Relaxed structures: Zr2Ti2Fe2As3

The Ti and Zr atoms of Zr2Ti2Fe2As3 were arranged in different patterns on the sites that they share. All patterns used one cell of 18 atoms with 8 of these sites, and the atoms and the lattice relaxed.

Zr2Ti2Fe2As3 (Imm2), spin-polarized, relaxed in PBEsol:
{"group": "Imm2", "cell": {"a": 7.188, "b": 11.266, "c": 6.74}, "sites": [["As", "2a", 0, 0, 0.608], ["As", "2b", 0, 0.5, 0.0979], ["As", "8e", 0.2491, 0.3273, 0.5875], ["Fe", "8e", 0.242, 0.3757, 0.2178], ["Ti", "4c", 0.2405, 0, 0.348], ["Ti", "4d", 0, 0.2056, 0.3787], ["Zr", "2a", 0, 0, 0.9981], ["Zr", "2b", 0, 0.5, 0.4946], ["Zr", "4d", 0, 0.2929, 0.8779]]}

Zr2Ti2Fe2As3 (Ima2), relaxed in PBEsol:
{"group": "Ima2", "cell": {"a": 7.081, "b": 11.217, "c": 6.816}, "sites": [["As", "4b", 0.25, 0.5422, 0.3884], ["As", "8c", 0.0149, 0.1687, 0.3286], ["Fe", "8c", 0.0489, 0.1238, 0.9683], ["Ti", "4b", 0.25, 0.0002, 0.2521], ["Ti", "4b", 0.25, 0.2067, 0.6208], ["Zr", "4a", 0, 0, 0.6072], ["Zr", "4b", 0.25, 0.7234, 0.1024]]}

Zr2Ti2Fe2As3 (P1), relaxed in PBEsol:
18
Lattice="0.0003 0.0336 -6.7567 -3.5611 5.6227 -3.4061 3.5653 5.6253 -3.4065" pbc="T T T"
Zr 0.004 8.769 -11.168
Ti -0.004 5.654 -10.154
As -1.85 7.485 -9.593
As 1.854 7.521 -9.626
As 0.037 10.808 -9.285
Ti -1.832 5.669 -7.764
Zr 1.841 5.671 -7.756
Zr 0 8.12 -7.762
Zr -0.003 3.399 -7.574
Ti 0.008 0.044 -6.741
As -0.027 6.037 -5.917
Fe -2.1 7.002 -5.375
Fe 1.481 4.248 -5.294
Fe -1.463 4.254 -5.303
Fe 2.09 7.007 -5.34
Ti 0.01 2.324 -4.228
As -1.706 3.781 -2.861
As 1.7 3.752 -2.89
